Computed properties of Pt3AuSi6 (R-3m)

The starting structure is a guess, made by putting other elements into another crystal's structure, and relaxing or resizing it with learned potentials.

How was it computed?
Structure relaxed by r2SCAN in the program VASP. Relaxed separately: PBEsol (VASP), the machine-learned potential MACE-MPA-0 and BEEF-vdW (VASP).

Computing times, on virtual CPUs of a shared Intel Xeon server
Method | k-points | One run
r2SCAN (VASP) | 9×9×9 | 3.4 min on 12 CPUs
PBEsol (VASP) | 9×9×9 | 2.9 min on 2 CPUs
BEEF-vdW (VASP) | 9×9×9 | 3 min on 8 CPUs
HSE06 (VASP) | 8×8×8 | 81 min on 16 CPUs
MACE-MPA-0 | n/a | under 1 s on 1 CPU
One run is the wall time to compute the 10-atom cell from scratch, at fixed geometry with those k-points, plus any analysis of its bands, orbitals and charges, which differs between methods. HSE06 (VASP) takes its exact exchange from every second k-point along each axis.

A machine-learned potential finds that this structure, once disturbed, distorts and gains at least 15 meV per atom. BEEF-vdW is a GGA with nonlocal correlation for dispersion forces, fitted with surface chemistry in mind. The density of states is a broadened average over interpolated bands, and can be 20% or more from the value at the Fermi level itself.

Where are the atoms?
The crystal is trigonal (R-3m). Its primitive cell in extended XYZ format, in Å:
10
Lattice="-3.9756 0 0 1.9878 -3.443 0 1.9878 1.1477 12.003" pbc="T T T"
Si 0 0 2.524
Si 0 -2.295 9.479
Si 0 0 7.535
Si 0 -2.295 4.468
Si -1.988 -1.148 0.905
Si 1.988 -1.148 11.098
Pt 0 0 0
Pt -1.988 -1.148 3.312
Pt 1.988 -1.148 8.691
Au 1.988 -1.148 6.001

What does the calculation predict?
Formation energy (eV/atom): r2SCAN gives −0.381, PBEsol gives −0.454, MACE-MPA-0 gives −0.351, BEEF-vdW gives −0.272
Volume per atom (Å³): r2SCAN gives 16.43, PBEsol gives 16.29, MACE-MPA-0 gives 16.59, BEEF-vdW gives 16.96
Bulk modulus (GPa): MACE-MPA-0 gives 128
Density of states at E_F (states/eV per atom): r2SCAN gives 0.17, PBEsol gives 0.18, BEEF-vdW gives 0.19

It has no band gap in r2SCAN. It has none in HSE06 either.

What is known of its stability?
At 0 K, MACE-MPA-0 finds a vibration that is very soft or unstable.